Relaxed structures: P63/mmc BaAgSb(10-12) on Pbcn BiVO4(001)

1 cell of BaAgSb(10-12) on 1 of BiVO4(001), with [1-210] along [100]; the film is strained by +3.5% and −4.3% in the plane and +0.4% along its normal. The learned potential PET-MAD placed the film on the substrate, for up to three pairs of terminations. DFT then relaxed up to 6 Å on each side of the interface, with the rest of the substrate held and the rest of the film rigid, and the same atoms of each slab alone.

The interface (16 Ag, 16 Ba, 14 Bi, 56 O, 16 Sb and 14 V atoms), relaxed in r2SCAN+rVV10:
132
Lattice="5.0138 0 0 0 11.925 0 0 0 56" pbc="T T F"
O 0.518 3.656 6.904
O 1.986 9.62 6.905
O 4.021 5.944 7.224
O 3.493 11.914 7.228
V 4.989 4.732 7.99
V 2.53 10.696 7.99
Bi 4.909 1.335 8.199
Bi 2.611 7.294 8.198
O 1.387 5.548 8.804
O 1.118 11.508 8.809
O 4.153 3.76 9.157
O 3.367 9.725 9.158
O 1.723 2.328 9.689
O 0.782 8.289 9.688
O 3.84 0.531 9.929
O 3.684 6.488 9.925
Bi 2.537 4.543 10.671
Bi 4.986 10.506 10.668
V 2.498 1.334 10.797
V 0.007 7.296 10.795
O 1.264 0.426 11.62
O 1.243 6.39 11.619
O 3.213 2.396 11.877
O 4.304 8.357 11.875
O 0.726 3.663 12.284
O 1.78 9.624 12.285
O 3.735 5.558 12.497
O 3.786 11.52 12.497
Bi 0 1.413 13.373
V 0 4.702 13.373
Bi 2.507 7.375 13.373
V 2.507 10.665 13.373
O 1.279 5.558 14.249
O 1.228 11.52 14.249
O 4.276 3.655 14.473
O 3.244 9.617 14.473
O 1.769 2.308 14.901
O 0.737 8.27 14.901
O 3.786 0.405 15.125
O 3.735 6.367 15.125
V 2.507 1.26 16.001
Bi 2.507 4.55 16.001
V 0 7.223 16.001
Bi 0 10.512 16.001
O 1.228 0.405 16.877
O 1.279 6.367 16.877
O 3.244 2.308 17.102
O 4.276 8.27 17.102
O 0.737 3.655 17.529
O 1.769 9.617 17.529
O 3.735 5.558 17.753
O 3.786 11.52 17.753
Bi 0 1.413 18.63
V 0 4.702 18.63
Bi 2.507 7.375 18.63
V 2.507 10.665 18.63
O 1.296 5.555 19.487
O 1.209 11.49 19.536
O 4.291 3.662 19.723
O 3.248 9.601 19.694
O 1.795 2.343 20.07
O 0.745 8.297 20.293
O 3.709 0.379 20.395
O 3.741 6.421 20.395
V 2.445 1.282 21.182
Bi 2.548 4.662 21.249
Bi 5.008 10.442 21.273
V 0 7.223 21.371
O 1.108 0.514 22.071
O 1.258 6.283 22.127
O 3.239 2.248 22.345
O 4.294 8.279 22.481
O 0.748 3.544 22.688
O 1.649 9.803 22.768
O 3.863 5.616 22.998
O 3.827 11.502 23.28
Bi 4.927 1.513 23.685
V 0.188 4.711 23.807
V 2.388 10.738 23.95
Bi 2.824 7.239 24.211
O 1.592 5.35 24.615
O 1.31 11.816 24.773
O 4.452 3.732 24.928
O 2.835 9.669 25.188
Sb 4.573 6.791 26.605
Ba 4.972 10.241 26.631
Ag 2.262 0.941 26.7
Ba 2.233 4.209 26.784
Ag 2.134 7.733 27.512
Sb 4.714 1.57 27.667
Ag 4.647 3.645 29.528
Sb 2.119 9.573 29.549
Ba 2.154 1.076 30.134
Ba 4.619 7.092 30.087
Ag 4.635 10.541 30.414
Sb 2.131 4.539 30.521
Sb 4.633 0.354 32.638
Ag 2.126 6.332 32.654
Ba 4.634 3.791 33.149
Ba 2.128 9.753 33.149
Ag 2.125 1.252 33.648
Sb 4.634 7.232 33.663
Sb 2.126 3.059 35.749
Ag 4.633 9.037 35.766
Ba 4.635 0.533 36.26
Ba 2.127 6.496 36.261
Ag 4.632 3.957 36.759
Sb 2.127 9.937 36.775
Sb 4.633 5.764 38.861
Ag 2.126 11.742 38.877
Ba 2.128 3.237 39.372
Ba 4.634 9.201 39.373
Sb 4.634 0.716 39.886
Ag 2.125 6.661 39.871
Ag 4.633 2.521 41.989
Sb 2.126 8.468 41.973
Ba 4.635 5.942 42.484
Ba 2.127 11.905 42.484
Sb 2.127 3.421 42.998
Ag 4.632 9.366 42.983
Ag 2.13 5.233 45.091
Sb 4.632 11.212 45.094
Ba 4.634 2.684 45.473
Ba 2.126 8.688 45.582
Sb 4.635 6.09 46.146
Ag 2.127 0.166 46.181
Ag 4.638 8.071 48.129
Sb 2.127 2.059 48.279
Ba 2.127 5.616 48.608
Ag 4.635 2.971 48.717
Ba 4.634 11.364 48.858
Sb 2.131 9.012 49.062

The strained slab of P63/mmc BaAgSb(10-12) alone (16 Ag, 16 Ba and 16 Sb atoms), relaxed in r2SCAN+rVV10:
48
Lattice="5.0138 0 0 0 11.925 0 0 0 35.84" pbc="T T F"
Sb 4.624 6.664 6.682
Ba 2.117 4.345 6.887
Ag 2.116 0.865 6.96
Ba 4.623 10.065 7.138
Sb 4.623 1.682 7.473
Ag 2.117 7.624 7.57
Ag 4.624 3.612 9.545
Sb 2.116 9.587 9.596
Ba 4.623 7.003 10.154
Ba 2.116 1.07 10.256
Sb 2.116 4.464 10.636
Ag 4.623 10.451 10.633
Sb 4.622 0.325 12.744
Ag 2.116 6.303 12.76
Ba 4.623 3.762 13.256
Ba 2.117 9.724 13.255
Ag 2.115 1.223 13.754
Sb 4.624 7.202 13.769
Sb 2.116 3.029 15.856
Ag 4.623 9.007 15.872
Ba 4.624 0.503 16.367
Ba 2.117 6.466 16.367
Ag 4.622 3.927 16.866
Sb 2.117 9.907 16.881
Sb 4.622 5.734 18.967
Ag 2.116 11.712 18.984
Ba 2.117 3.208 19.478
Ba 4.623 9.171 19.479
Sb 4.624 0.687 19.993
Ag 2.115 6.632 19.977
Ag 4.623 2.492 22.095
Sb 2.116 8.439 22.079
Ba 4.624 5.913 22.59
Ba 2.117 11.876 22.59
Sb 2.117 3.392 23.104
Ag 4.622 9.337 23.089
Ag 2.119 5.204 25.198
Sb 4.622 11.183 25.201
Ba 4.624 2.654 25.579
Ba 2.116 8.659 25.688
Ag 2.116 0.137 26.287
Sb 4.625 6.061 26.253
Ag 4.628 8.042 28.235
Sb 2.117 2.029 28.385
Ba 2.116 5.587 28.714
Ag 4.624 2.941 28.824
Ba 4.624 11.335 28.964
Sb 2.121 8.983 29.169
